Relaxed point defects in Li2TlGaZn4S8 (P-42m)

Each is one defect in a periodic cell, named by the atoms that it adds and removes. Nearby atoms may have rearranged, and its site needn't be the most stable one. Unless it was free, the lattice is the bulk crystal's, which may come from another functional.

Zn in place of one S atom (Ga4Li8S31Tl4Zn17, charge +2), loosely relaxed in r2SCAN+rVV10:
64
Lattice="-10.9112 0 0 0 -10.9112 0 -5.4556 -5.4556 10.8995" pbc="T T T"
Li -5.58 -5.586 0.073
Tl -8.757 -8.759 0.417
S -1.333 -6.64 1.421
S -6.639 -1.326 1.437
S -4.15 -9.544 1.504
S -6.985 -6.979 1.466
S -9.551 -4.147 1.503
S -4.144 -4.142 1.482
S -1.236 -1.232 1.478
Zn -10.458 -10.443 2.151
Zn -2.816 -10.906 2.744
Zn -10.914 -2.817 2.743
Zn -5.476 -8.084 2.771
Zn -8.082 -5.462 2.77
Zn -2.735 -5.393 2.823
Zn -5.387 -2.733 2.83
Zn -7.632 -11.175 3.105
Zn -11.15 -7.643 3.062
S -9.604 -12.034 3.915
S -12.046 -9.585 3.92
S -4.074 -12.219 4.137
S -4.116 -6.747 4.104
S -12.221 -4.085 4.134
S -6.751 -4.105 4.113
S -6.66 -9.524 4.234
S -9.52 -6.67 4.22
Li -2.718 -8.168 5.394
Ga -5.407 -5.405 5.438
Li -8.177 -2.714 5.409
Li -13.596 -13.607 5.451
Ga -5.334 -10.893 5.52
Ga -10.848 -10.836 5.534
Li -8.142 -8.148 5.462
Ga -10.899 -5.355 5.512
S -12.198 -12.191 6.718
S -6.75 -12.22 6.706
S -12.23 -6.759 6.707
S -6.741 -6.74 6.729
S -4.087 -4.085 6.724
S -3.976 -9.616 6.798
S -9.525 -9.523 6.767
S -9.64 -3.995 6.799
Zn -5.372 -8.169 7.975
Zn -13.564 -5.372 8.048
Zn -8.175 -5.377 7.972
Zn -5.373 -13.566 8.052
Zn -8.124 -10.916 8.057
Zn -10.922 -8.129 8.06
Zn -11.019 -13.585 8.219
Zn -13.587 -11.006 8.219
S -6.778 -14.971 9.302
S -6.676 -9.579 9.332
S -14.973 -6.765 9.306
S -9.586 -6.676 9.329
S -9.606 -12.131 9.384
S -12.136 -9.601 9.4
S -12.351 -14.998 9.498
S -14.993 -12.352 9.494
Li -5.9 -5.892 10.328
Tl -8.291 -8.286 10.725
Li -10.891 -16.266 10.834
Tl -8.226 -13.618 10.838
Li -16.261 -10.897 10.827
Tl -13.622 -8.21 10.846

Zn in place of one S atom (Ga4Li8S31Tl4Zn17, charge +4), loosely relaxed in r2SCAN+rVV10:
64
Lattice="-10.9112 0 0 0 -10.9112 0 -5.4556 -5.4556 10.8995" pbc="T T T"
Li -5.591 -5.6 0.088
Tl -8.825 -8.802 1.048
S -1.303 -6.659 1.385
S -6.659 -1.3 1.396
S -4.154 -9.535 1.457
S -7.001 -7 1.502
S -4.166 -4.166 1.489
S -9.537 -4.149 1.459
S -1.283 -1.277 1.52
Zn -10.649 -10.636 2.378
Zn -2.88 -10.914 2.739
Zn -10.922 -2.876 2.737
Zn -5.459 -8.134 2.786
Zn -8.128 -5.452 2.782
Zn -2.731 -5.411 2.798
Zn -5.412 -2.736 2.803
Zn -7.606 -11.245 3.145
Zn -11.24 -7.606 3.132
S -9.58 -12.081 3.955
S -12.09 -9.569 3.959
S -4.119 -12.217 4.126
S -4.104 -6.785 4.071
S -12.215 -4.125 4.126
S -6.79 -4.1 4.079
S -6.669 -9.551 4.243
S -9.542 -6.677 4.23
Ga -5.462 -5.461 5.338
Li -2.674 -2.681 5.343
Li -8.135 -8.144 5.448
Li -8.106 -13.652 5.511
Ga -5.33 -10.896 5.538
Ga -10.784 -10.777 5.523
Li -13.653 -8.115 5.491
Ga -10.893 -5.344 5.529
S -4.107 -4.105 6.524
S -12.173 -12.163 6.582
S -6.747 -6.745 6.71
S -6.686 -12.216 6.803
S -4.004 -9.608 6.845
S -9.494 -9.49 6.786
S -12.218 -6.702 6.786
S -9.621 -4.013 6.84
Zn -5.338 -13.726 7.938
Zn -13.713 -5.345 7.92
Zn -10.914 -13.431 8.045
Zn -5.383 -8.112 8.003
Zn -8.121 -5.388 7.998
Zn -13.433 -10.909 8.054
Zn -8.108 -10.888 8.078
Zn -10.893 -8.111 8.084
S -12.864 -14.397 9.242
S -6.711 -14.978 9.323
S -14.373 -12.895 9.259
S -6.664 -9.551 9.347
S -14.969 -6.699 9.32
S -9.573 -6.647 9.348
S -9.604 -12.102 9.392
S -12.105 -9.603 9.406
Li -5.859 -5.862 10.436
Tl -8.342 -8.318 10.723
Tl -8.208 -13.62 10.802
Tl -13.621 -8.193 10.808
Li -10.884 -16.257 10.852
Li -16.286 -10.847 10.86

Zn in place of one S atom (Ga4Li8S31Tl4Zn17, charge +3, atomic moments summing to 0.6 μB), loosely relaxed in r2SCAN+rVV10:
64
Lattice="-10.9112 0 0 0 -10.9112 0 -5.4556 -5.4556 10.8995" pbc="T T T"
Li -5.548 -5.568 0.075
Tl -8.501 -9.065 0.967
S -1.307 -6.702 1.423
S -6.654 -1.339 1.41
S -4.145 -9.541 1.471
S -6.942 -6.936 1.483
S -4.122 -4.155 1.492
S -9.561 -4.129 1.471
S -1.276 -1.222 1.529
Zn -10.729 -10.436 2.465
Zn -10.923 -2.818 2.748
Zn -2.861 -10.889 2.806
Zn -5.446 -8.097 2.768
Zn -8.153 -5.486 2.766
Zn -2.704 -5.435 2.81
Zn -5.405 -2.769 2.815
Zn -11.116 -7.904 2.974
Zn -7.655 -11.241 3.128
S -9.632 -12.026 3.983
S -4.136 -12.228 4.142
S -4.103 -6.779 4.094
S -12.209 -4.113 4.122
S -6.839 -4.092 4.078
S -12.305 -9.52 4.192
S -6.676 -9.545 4.214
S -9.576 -6.741 4.165
Ga -5.51 -5.471 5.31
Li -8.154 -8.145 5.423
Li -2.688 -2.699 5.351
Li -8.158 -13.595 5.468
Ga -5.353 -10.885 5.529
Ga -10.846 -10.721 5.541
Ga -10.888 -5.395 5.465
Li -2.793 -8.079 5.562
S -4.153 -4.126 6.499
S -12.174 -12.17 6.571
S -6.77 -6.765 6.705
S -6.701 -12.216 6.796
S -9.496 -9.477 6.803
S -12.214 -6.696 6.785
S -9.603 -4.05 6.774
S -4.035 -9.625 6.873
Zn -5.341 -13.722 7.93
Zn -13.723 -5.351 7.879
Zn -10.877 -13.455 7.963
Zn -5.418 -8.118 8.024
Zn -8.132 -5.398 7.996
Zn -13.45 -10.946 8.053
Zn -8.108 -10.875 8.092
Zn -10.898 -8.107 8.089
S -12.81 -14.402 9.096
S -14.337 -12.925 9.225
S -6.718 -14.989 9.304
S -14.991 -6.683 9.302
S -9.608 -12.131 9.357
S -12.129 -9.604 9.391
S -6.676 -9.551 9.382
S -9.582 -6.647 9.356
Li -5.64 -5.617 10.612
Tl -8.195 -13.614 10.811
Tl -13.643 -8.191 10.803
Tl -8.276 -8.227 10.789
Li -10.885 -16.266 10.87
Li -16.302 -10.883 10.898

Zn in place of one Ga atom (Ga3Li8S32Tl4Zn17, charge -1), relaxed in r2SCAN+rVV10:
64
Lattice="-10.9112 0 0 0 -10.9112 0 -5.4556 -5.4556 10.8995" pbc="T T T"
Li -10.912 -10.913 0.023
Li -5.456 -10.913 0.011
Tl -8.202 -8.191 0
Li -10.913 -5.456 0.011
Tl -2.721 -2.712 -0.001
S -9.603 -9.603 1.533
S -4.158 -9.604 1.51
S -6.762 -6.763 1.521
S -1.309 -6.755 1.511
S -9.603 -4.158 1.509
S -4.149 -4.15 1.524
S -6.755 -1.311 1.51
S -1.309 -1.31 1.533
Zn -8.202 -10.95 2.846
Zn -2.709 -10.873 2.845
Zn -10.951 -8.206 2.846
Zn -5.458 -8.192 2.828
Zn -8.19 -5.459 2.828
Zn -2.722 -5.457 2.831
Zn -10.873 -2.713 2.846
Zn -5.458 -2.726 2.83
S -9.556 -12.269 4.133
S -4.133 -12.233 4.141
S -12.269 -9.557 4.135
S -6.781 -9.591 4.143
S -9.591 -6.783 4.141
S -4.134 -6.782 4.148
S -12.232 -4.133 4.144
S -6.781 -4.135 4.149
Li -13.629 -8.193 5.443
Li -8.19 -2.725 5.442
Li -13.631 -13.632 5.453
Zn -10.913 -10.913 5.453
Ga -5.456 -10.911 5.451
Li -8.191 -8.194 5.453
Ga -10.911 -5.457 5.452
Ga -5.455 -5.456 5.452
S -6.789 -6.78 6.75
S -12.277 -12.269 6.769
S -6.787 -12.236 6.755
S -4.129 -9.584 6.757
S -9.555 -9.549 6.766
S -12.241 -6.781 6.759
S -9.591 -4.121 6.758
S -4.13 -4.124 6.751
Zn -8.199 -10.869 8.048
Zn -10.873 -8.196 8.049
Zn -10.956 -13.619 8.054
Zn -5.46 -13.632 8.067
Zn -13.623 -10.945 8.054
Zn -5.458 -8.186 8.063
Zn -13.636 -5.451 8.069
Zn -8.189 -5.447 8.066
S -12.217 -15.074 9.398
S -6.758 -15.063 9.385
S -15.08 -12.211 9.392
S -9.612 -12.208 9.366
S -12.212 -9.605 9.372
S -6.747 -9.605 9.395
S -15.07 -6.754 9.379
S -9.609 -6.741 9.391
Tl -8.201 -13.622 10.886
Li -10.911 -10.911 10.898
Tl -13.633 -8.191 10.885

Zn in place of one Tl atom (Ga4Li8S32Tl3Zn17, charge -1), loosely relaxed in r2SCAN+rVV10:
64
Lattice="-10.9112 0 0 0 -10.9112 0 -5.4556 -5.4556 10.8995" pbc="T T T"
Li -10.872 -10.873 0.026
Li -5.495 -5.498 0.028
S -9.515 -9.513 1.414
S -6.858 -6.853 1.416
S -4.144 -9.606 1.521
S -1.312 -6.76 1.523
S -4.156 -4.154 1.518
S -9.612 -4.142 1.523
S -6.763 -1.31 1.523
S -1.303 -1.3 1.524
Zn -8.212 -10.85 2.761
Zn -2.724 -10.898 2.835
Zn -10.852 -8.211 2.761
Zn -5.517 -8.158 2.759
Zn -8.162 -5.512 2.76
Zn -2.737 -5.467 2.829
Zn -10.905 -2.724 2.836
Zn -5.47 -2.737 2.828
S -9.574 -12.212 4.128
S -4.13 -12.242 4.141
S -12.212 -9.571 4.13
S -6.777 -9.591 4.143
S -9.592 -6.776 4.143
S -4.157 -6.796 4.127
S -6.798 -4.156 4.129
S -12.243 -4.131 4.144
Ga -10.909 -10.908 5.446
Ga -5.455 -10.913 5.45
Li -8.182 -8.185 5.432
Li -2.73 -8.186 5.447
Ga -5.457 -5.456 5.445
Li -8.183 -2.727 5.448
Ga -10.912 -5.455 5.453
Li -13.638 -2.73 5.455
S -12.239 -12.232 6.745
S -6.791 -6.786 6.749
S -4.134 -4.129 6.749
S -6.76 -12.252 6.768
S -9.579 -9.575 6.751
S -4.115 -9.609 6.769
S -12.258 -6.758 6.765
S -9.611 -4.108 6.768
Zn -10.974 -13.656 8.129
Zn -5.396 -13.614 8.132
Zn -13.661 -10.971 8.133
Zn -8.176 -10.918 8.059
Zn -10.925 -8.175 8.058
Zn -5.448 -8.189 8.059
Zn -13.613 -5.392 8.128
Zn -8.193 -5.443 8.059
S -6.764 -15.07 9.376
S -9.605 -12.206 9.374
S -12.209 -9.603 9.378
S -6.752 -9.614 9.381
S -15.072 -6.758 9.37
S -9.62 -6.748 9.375
S -12.308 -14.966 9.478
S -14.971 -12.307 9.479
Li -10.956 -16.323 10.886
Zn -13.642 -13.638 10.895
Tl -8.187 -13.637 10.889
Li -16.326 -10.958 10.888
Tl -13.644 -8.182 10.888
Tl -8.188 -8.178 10.89

Ga in place of one S atom (Ga5Li8S31Tl4Zn16, charge +1), relaxed in r2SCAN+rVV10:
64
Lattice="-10.9112 0 0 0 -10.9112 0 -5.4556 -5.4556 10.8995" pbc="T T T"
Li -5.552 -5.542 0.038
Tl -8.903 -8.517 0.27
S -6.92 -6.897 1.422
S -1.354 -6.643 1.41
S -4.125 -9.56 1.505
S -9.562 -4.135 1.526
S -4.155 -4.121 1.485
S -6.711 -1.31 1.496
S -1.222 -1.287 1.505
Ga -10.219 -10.6 2.221
Zn -5.525 -8.108 2.728
Zn -8.054 -5.457 2.748
Zn -2.768 -10.912 2.751
Zn -2.769 -5.411 2.809
Zn -5.405 -2.709 2.83
Zn -10.887 -2.824 2.856
Zn -11.104 -7.703 2.977
Zn -7.917 -11.264 3.137
S -11.96 -9.649 3.934
S -4.076 -12.204 4.133
S -6.762 -9.58 4.131
S -4.13 -6.79 4.084
S -12.257 -4.136 4.149
S -6.727 -4.121 4.122
S -9.522 -6.683 4.178
S -9.548 -12.419 4.337
Li -13.563 -8.182 5.306
Ga -5.387 -10.854 5.447
Li -8.141 -8.165 5.425
Ga -5.4 -5.442 5.43
Li -13.608 -13.61 5.454
Ga -10.906 -5.399 5.501
Ga -10.793 -10.932 5.583
Li -8.064 -2.881 5.595
S -12.239 -12.18 6.743
S -6.746 -12.186 6.691
S -4.033 -9.51 6.67
S -12.241 -6.787 6.704
S -6.77 -6.749 6.721
S -4.097 -4.106 6.718
S -9.517 -9.515 6.773
S -9.651 -4.079 6.83
Zn -5.352 -13.519 8.012
Zn -5.385 -8.135 7.981
Zn -8.183 -5.421 8.02
Zn -8.106 -10.892 8.058
Zn -13.619 -10.848 8.087
Zn -10.899 -8.11 8.07
Zn -13.543 -5.362 8.055
Zn -11.019 -13.598 8.188
S -6.768 -14.956 9.269
S -15.039 -12.119 9.308
S -6.671 -9.558 9.335
S -14.98 -6.749 9.316
S -9.594 -12.131 9.353
S -12.147 -9.567 9.374
S -9.604 -6.673 9.39
S -12.352 -14.942 9.461
Li -5.719 -5.672 10.489
Tl -8.232 -13.629 10.81
Li -16.272 -10.865 10.835
Tl -8.251 -8.26 10.759
Li -10.974 -16.235 10.865
Tl -13.622 -8.199 10.862

Ga in place of one S atom (Ga5Li8S31Tl4Zn16, charge +3), relaxed in r2SCAN+rVV10:
64
Lattice="-10.9112 0 0 0 -10.9112 0 -5.4556 -5.4556 10.8995" pbc="T T T"
Li -5.425 -10.883 0.007
Li -10.883 -5.426 0.004
Li -5.454 -5.462 0.061
S -4.146 -9.586 1.508
S -1.334 -6.709 1.461
S -9.585 -4.154 1.513
S -4.123 -4.126 1.523
S -6.702 -1.337 1.467
S -1.288 -1.284 1.54
S -6.817 -6.82 1.56
Ga -10.438 -10.414 2.169
Zn -2.836 -10.939 2.803
Zn -5.413 -8.19 2.831
Zn -8.178 -5.413 2.838
Zn -2.731 -5.426 2.836
Zn -10.943 -2.839 2.794
Zn -5.424 -2.74 2.841
Zn -7.759 -11.197 3.109
Zn -11.179 -7.781 3.089
S -9.637 -12.143 4.049
S -12.163 -9.628 4.069
S -4.126 -6.763 4.12
S -6.768 -4.118 4.135
S -4.128 -12.239 4.167
S -6.736 -9.541 4.205
S -9.539 -6.745 4.199
S -12.236 -4.133 4.165
Li -13.615 -13.625 5.439
Li -2.714 -8.153 5.398
Ga -5.439 -5.439 5.443
Li -8.165 -2.71 5.407
Ga -5.396 -10.889 5.503
Li -8.159 -8.166 5.491
Ga -10.898 -5.412 5.498
Ga -10.872 -10.868 5.577
S -12.23 -12.226 6.745
S -6.791 -12.208 6.721
S -4.059 -9.537 6.732
S -12.221 -6.794 6.726
S -6.763 -6.758 6.744
S -9.562 -4.067 6.73
S -4.104 -4.102 6.719
S -9.544 -9.54 6.787
Zn -5.451 -13.631 7.985
Zn -5.411 -8.152 8.022
Zn -13.631 -5.446 7.991
Zn -8.165 -5.407 8.013
Zn -10.869 -13.606 8.056
Zn -13.604 -10.859 8.053
Zn -8.144 -10.899 8.084
Zn -10.907 -8.147 8.088
S -12.176 -15.098 9.339
S -6.766 -14.989 9.333
S -15.106 -12.166 9.326
S -14.989 -6.756 9.342
S -9.622 -12.16 9.384
S -12.162 -9.622 9.394
S -6.693 -9.585 9.364
S -9.594 -6.687 9.359
Li -5.872 -5.865 10.433
Tl -13.428 -13.412 10.612
Tl -8.231 -13.632 10.85
Tl -8.278 -8.266 10.764
Tl -13.633 -8.225 10.858

Ga in place of one S atom (Ga5Li8S31Tl4Zn16, charge +5), relaxed in r2SCAN+rVV10:
64
Lattice="-10.9112 0 0 0 -10.9112 0 -5.4556 -5.4556 10.8995" pbc="T T T"
Li -5.477 -5.484 0.125
S -4.178 -9.502 1.426
S -1.326 -6.679 1.43
S -9.506 -4.172 1.432
S -6.665 -1.339 1.43
S -4.109 -4.122 1.531
S -1.406 -1.397 1.538
S -6.85 -6.846 1.56
Zn -3.157 -10.99 2.696
Zn -10.979 -3.13 2.706
Ga -11.096 -11.077 2.825
Zn -5.419 -8.159 2.823
Zn -8.158 -5.414 2.826
Zn -2.72 -5.435 2.824
Zn -5.427 -2.74 2.823
Zn -7.613 -11.198 3.106
Zn -11.179 -7.614 3.113
S -9.583 -12.091 4.064
S -12.09 -9.57 4.08
S -4.127 -6.743 4.087
S -6.746 -4.124 4.093
S -4.143 -12.269 4.213
S -6.703 -9.519 4.219
S -9.508 -6.7 4.231
S -12.259 -4.144 4.208
Ga -5.419 -5.419 5.422
Li -13.579 -13.591 5.467
Ga -5.39 -10.867 5.53
Li -8.115 -8.129 5.47
Li -2.823 -8.042 5.464
Ga -10.866 -5.39 5.535
Li -8.038 -2.828 5.478
Ga -10.792 -10.79 5.785
S -6.778 -12.214 6.706
S -4.04 -9.527 6.737
S -12.225 -6.775 6.704
S -6.735 -6.734 6.728
S -4.086 -4.083 6.684
S -9.539 -4.035 6.746
S -12.194 -12.189 6.762
S -9.45 -9.446 6.865
Zn -5.413 -13.629 7.966
Zn -5.378 -8.108 7.997
Zn -13.628 -5.405 7.969
Zn -8.109 -5.38 7.993
Zn -10.818 -13.572 8.076
Zn -8.081 -10.929 8.089
Zn -13.577 -10.805 8.067
Zn -10.942 -8.082 8.085
S -12.141 -15.083 9.289
S -6.701 -14.993 9.337
S -15.097 -12.13 9.274
S -6.63 -9.585 9.339
S -14.995 -6.693 9.335
S -9.595 -6.624 9.328
S -9.604 -12.104 9.401
S -12.11 -9.604 9.404
Li -5.98 -5.977 10.384
Tl -13.378 -13.36 10.517
Tl -8.508 -8.496 10.499
Tl -8.168 -13.607 10.781
Tl -13.615 -8.164 10.782
Li -10.896 -16.309 10.88
Li -16.306 -10.895 10.883

Ga in place of one S atom (Ga5Li8S31Tl4Zn16, charge -1), loosely relaxed in r2SCAN+rVV10:
64
Lattice="-10.9112 0 0 0 -10.9112 0 -5.4556 -5.4556 10.8995" pbc="T T T"
Li -5.561 -5.562 0.041
Tl -2.688 -2.679 0.023
S -6.954 -6.953 1.432
S -4.124 -9.601 1.525
S -1.401 -6.638 1.493
S -9.603 -4.118 1.526
S -4.141 -4.148 1.476
S -6.625 -1.405 1.489
S -1.208 -1.2 1.532
Ga -9.662 -9.664 2.044
Zn -8.042 -11.123 2.829
Zn -5.536 -8.172 2.761
Zn -11.157 -8.08 2.844
Zn -8.181 -5.543 2.758
Zn -5.407 -2.796 2.849
Zn -2.712 -10.878 2.872
Zn -2.779 -5.403 2.85
Zn -10.882 -2.705 2.869
S -4.106 -12.262 4.149
S -6.739 -9.64 4.144
S -4.174 -6.781 4.109
S -9.65 -6.749 4.135
S -6.791 -4.18 4.108
S -12.256 -4.098 4.152
S -9.571 -12.328 4.275
S -12.355 -9.567 4.298
Li -8.182 -8.183 5.364
Ga -5.466 -5.463 5.444
Li -13.627 -13.63 5.486
Ga -10.899 -10.894 5.462
Ga -5.403 -10.894 5.455
Li -2.796 -8.103 5.492
Ga -10.892 -5.404 5.452
Li -8.102 -2.775 5.472
S -12.222 -12.219 6.747
S -6.779 -12.203 6.722
S -9.552 -9.547 6.736
S -12.208 -6.777 6.718
S -6.799 -6.795 6.74
S -9.539 -4.1 6.74
S -4.141 -4.132 6.741
S -4.117 -9.55 6.76
Zn -10.876 -13.601 8.045
Zn -5.417 -13.542 8.039
Zn -13.55 -5.417 8.027
Zn -13.6 -10.88 8.057
Zn -8.155 -10.871 8.061
Zn -5.45 -8.174 8.06
Zn -10.873 -8.149 8.058
Zn -8.17 -5.432 8.052
S -12.124 -15.054 9.281
S -6.765 -14.987 9.337
S -15.04 -12.13 9.297
S -14.997 -6.758 9.331
S -9.594 -12.162 9.362
S -12.163 -9.586 9.366
S -6.733 -9.576 9.401
S -9.569 -6.725 9.387
Li -5.49 -5.478 10.688
Tl -14.075 -14.094 10.766
Li -10.913 -16.315 10.874
Tl -8.209 -13.604 10.891
Li -16.307 -10.924 10.882
Tl -13.611 -8.197 10.89

Ga in place of one S atom (Ga5Li8S31Tl4Zn16, charge -3, atomic moments summing to 1.3 μB), relaxed in r2SCAN+rVV10:
64
Lattice="-10.9112 0 0 0 -10.9112 0 -5.4556 -5.4556 10.8995" pbc="T T T"
Tl -8.806 -8.773 0.004
Tl -2.687 -8.139 0.008
Tl -8.113 -2.707 0.01
Tl -2.55 -2.565 0.356
S -7.064 -7.043 1.412
S -4.167 -9.645 1.528
S -4.369 -4.362 1.461
S -9.664 -4.141 1.524
S -1.25 -6.617 1.576
S -6.632 -1.239 1.575
S -11.566 -11.542 1.716
Ga -9.928 -9.934 2.193
Zn -5.537 -8.16 2.715
Zn -8.18 -5.513 2.711
Zn -2.627 -10.786 2.824
Zn -2.834 -5.393 2.769
Zn -5.401 -2.825 2.76
Zn -10.8 -2.606 2.829
Zn -7.974 -11.049 3.059
Zn -11.08 -7.967 3.063
S -4.019 -12.269 4.048
S -4.159 -6.823 4.107
S -6.826 -4.154 4.106
S -12.268 -4.02 4.06
S -6.677 -9.566 4.234
S -9.575 -6.68 4.227
S -9.506 -12.316 4.369
S -12.318 -9.504 4.368
Li -13.627 -13.625 5.432
Ga -5.32 -10.945 5.409
Li -8.178 -8.177 5.413
Ga -5.475 -5.471 5.387
Ga -10.946 -5.323 5.419
Ga -10.899 -10.903 5.527
Li -2.827 -8.085 5.539
Li -8.087 -2.819 5.538
S -12.253 -12.255 6.741
S -6.724 -12.226 6.656
S -9.548 -9.554 6.72
S -4.078 -9.614 6.741
S -6.784 -6.789 6.701
S -12.228 -6.735 6.663
S -9.605 -4.076 6.746
S -4.122 -4.129 6.659
Zn -5.397 -13.573 7.997
Zn -8.133 -10.89 8.045
Zn -5.504 -8.266 8.026
Zn -10.877 -8.133 8.041
Zn -8.256 -5.508 8.023
Zn -13.575 -5.409 8.004
Zn -10.933 -13.629 8.109
Zn -13.614 -10.926 8.106
S -6.79 -15.012 9.177
S -15.004 -6.81 9.191
S -15.029 -12.226 9.342
S -9.616 -12.171 9.307
S -12.151 -9.621 9.305
S -6.784 -9.61 9.324
S -9.603 -6.779 9.326
S -12.249 -15.031 9.354
Li -5.573 -5.58 10.425
Li -5.439 -10.876 10.791
Li -10.878 -5.441 10.789
Li -11.115 -11.129 10.881

Ga in place of one S atom (Ga5Li8S31Tl4Zn16, charge +2, atomic moments summing to 0.7 μB), relaxed in r2SCAN+rVV10:
64
Lattice="-10.9112 0 0 0 -10.9112 0 -5.4556 -5.4556 10.8995" pbc="T T T"
Li -5.537 -5.543 0.035
Tl -8.547 -8.526 0.155
S -1.328 -6.693 1.444
S -4.147 -9.559 1.509
S -6.889 -6.884 1.482
S -9.559 -4.149 1.511
S -4.146 -4.147 1.488
S -6.688 -1.327 1.456
S -1.291 -1.289 1.512
Ga -10.462 -10.455 2.203
Zn -2.836 -10.922 2.779
Zn -5.461 -8.099 2.778
Zn -8.096 -5.456 2.784
Zn -2.737 -5.413 2.815
Zn -10.927 -2.84 2.773
Zn -5.41 -2.742 2.821
Zn -7.714 -11.208 3.129
Zn -11.184 -7.733 3.098
S -9.623 -12.137 4.047
S -12.147 -9.611 4.055
S -4.117 -6.751 4.111
S -12.233 -4.117 4.147
S -6.756 -4.111 4.122
S -4.109 -12.234 4.151
S -6.701 -9.533 4.198
S -9.531 -6.711 4.193
Li -13.607 -13.617 5.448
Li -2.733 -8.143 5.409
Ga -5.418 -5.418 5.438
Li -8.156 -2.735 5.424
Ga -5.367 -10.88 5.502
Li -8.146 -8.154 5.461
Ga -10.886 -5.383 5.497
Ga -10.859 -10.852 5.585
S -12.212 -12.209 6.735
S -6.774 -12.208 6.693
S -12.22 -6.774 6.698
S -6.752 -6.75 6.731
S -4.097 -4.095 6.722
S -4.022 -9.566 6.757
S -9.523 -9.519 6.781
S -9.592 -4.036 6.761
Zn -5.392 -13.557 8.012
Zn -5.388 -8.147 8.002
Zn -13.556 -5.383 8.019
Zn -8.159 -5.392 7.994
Zn -10.934 -13.588 8.142
Zn -13.589 -10.923 8.135
Zn -8.109 -10.898 8.066
Zn -10.906 -8.112 8.068
S -6.756 -14.973 9.306
S -14.972 -6.743 9.315
S -9.584 -6.67 9.349
S -12.222 -15.031 9.383
S -15.04 -12.213 9.366
S -9.587 -12.134 9.37
S -12.137 -9.587 9.381
S -6.67 -9.575 9.352
Li -5.816 -5.807 10.44
Tl -8.294 -8.287 10.731
Tl -8.232 -13.635 10.831
Tl -13.637 -8.222 10.84
Li -10.902 -16.287 10.865
Li -16.283 -10.904 10.861

Ga in place of one S atom (Ga5Li8S31Tl4Zn16, charge +4, atomic moments summing to 0.6 μB), loosely relaxed in r2SCAN+rVV10:
64
Lattice="-10.9112 0 0 0 -10.9112 0 -5.4556 -5.4556 10.8995" pbc="T T T"
Li -5.428 -10.873 0.002
Li -10.871 -5.428 0.002
Li -5.451 -5.458 0.093
S -4.156 -9.567 1.49
S -1.332 -6.702 1.451
S -9.568 -4.156 1.492
S -4.092 -4.104 1.519
S -6.69 -1.341 1.454
S -6.828 -6.827 1.551
S -1.328 -1.324 1.576
Ga -10.72 -10.703 2.429
Zn -2.946 -10.958 2.793
Zn -5.421 -8.183 2.822
Zn -8.181 -5.419 2.825
Zn -2.722 -5.425 2.83
Zn -10.96 -2.941 2.789
Zn -5.418 -2.74 2.828
Zn -7.686 -11.221 3.129
Zn -11.207 -7.703 3.122
S -9.65 -12.122 4.024
S -12.134 -9.648 4.037
S -4.126 -6.755 4.096
S -6.758 -4.124 4.102
S -4.142 -12.254 4.196
S -6.727 -9.536 4.212
S -9.533 -6.733 4.212
S -12.247 -4.144 4.196
Li -2.745 -8.103 5.401
Ga -5.432 -5.432 5.426
Li -8.104 -2.751 5.412
Li -13.608 -13.616 5.455
Ga -5.394 -10.878 5.521
Li -8.147 -8.156 5.484
Ga -10.879 -5.403 5.522
Ga -10.855 -10.854 5.658
S -6.789 -12.214 6.712
S -4.042 -9.522 6.717
S -12.227 -6.785 6.714
S -6.752 -6.75 6.73
S -4.103 -4.099 6.708
S -9.536 -4.043 6.724
S -12.224 -12.221 6.758
S -9.521 -9.512 6.809
Zn -5.437 -13.628 7.981
Zn -5.394 -8.128 8.005
Zn -13.632 -5.43 7.987
Zn -8.129 -5.393 8.001
Zn -10.836 -13.6 8.063
Zn -8.123 -10.913 8.081
Zn -13.601 -10.827 8.055
Zn -10.928 -8.122 8.085
S -12.156 -15.089 9.321
S -6.743 -14.985 9.34
S -15.099 -12.146 9.308
S -6.664 -9.587 9.343
S -14.995 -6.733 9.343
S -9.595 -6.657 9.336
S -9.615 -12.139 9.394
S -12.147 -9.614 9.402
Tl -13.381 -13.365 10.546
Li -5.877 -5.866 10.461
Tl -8.361 -8.35 10.631
Tl -8.218 -13.63 10.828
Tl -13.639 -8.207 10.831

Ga in place of one Li atom (Ga5Li7S32Tl4Zn16, charge +2), loosely relaxed in r2SCAN+rVV10:
64
Lattice="-10.9112 0 0 0 -10.9112 0 -5.4556 -5.4556 10.8995" pbc="T T T"
Ga -10.909 -10.909 0.001
Li -5.452 -10.915 0.013
Li -10.908 -5.459 0.014
Li -5.451 -5.458 0.014
Tl -2.823 -8.086 0.084
Tl -8.094 -2.818 0.082
S -9.634 -9.641 1.431
S -1.268 -1.275 1.425
S -4.167 -9.614 1.527
S -6.77 -6.777 1.541
S -1.294 -6.744 1.53
S -9.608 -4.177 1.531
S -4.135 -4.139 1.542
S -6.738 -1.3 1.528
Zn -8.164 -10.963 2.846
Zn -2.739 -10.866 2.839
Zn -10.956 -8.171 2.848
Zn -10.859 -2.746 2.841
Zn -5.465 -8.197 2.859
Zn -8.186 -5.471 2.86
Zn -2.712 -5.443 2.858
Zn -5.441 -2.718 2.86
S -9.591 -12.233 4.139
S -4.098 -12.228 4.148
S -12.227 -9.598 4.137
S -6.806 -9.595 4.148
S -9.59 -6.81 4.149
S -4.13 -6.779 4.142
S -12.224 -4.104 4.147
S -6.773 -4.135 4.145
Ga -5.452 -10.912 5.446
Li -2.724 -8.184 5.426
Ga -10.908 -5.457 5.447
Ga -5.451 -5.457 5.443
Li -8.175 -2.735 5.427
Li -13.633 -13.643 5.463
Ga -10.909 -10.914 5.461
Li -8.179 -8.189 5.464
S -6.776 -12.266 6.743
S -4.134 -9.552 6.742
S -12.268 -6.776 6.745
S -9.554 -4.134 6.743
S -12.24 -12.239 6.752
S -9.582 -9.583 6.752
S -6.777 -6.779 6.763
S -4.131 -4.132 6.765
Zn -10.899 -13.651 8.029
Zn -5.409 -13.619 8.049
Zn -13.65 -10.897 8.029
Zn -8.169 -10.922 8.031
Zn -10.925 -8.175 8.03
Zn -8.201 -5.501 8.048
Zn -5.503 -8.206 8.05
Zn -13.616 -5.407 8.051
S -12.184 -15.076 9.375
S -15.077 -12.185 9.369
S -9.606 -12.215 9.352
S -12.217 -9.606 9.359
S -6.744 -9.637 9.376
S -9.636 -6.745 9.367
S -6.731 -15.09 9.472
S -15.093 -6.729 9.471
Tl -13.553 -13.546 10.796
Tl -8.273 -8.272 10.797
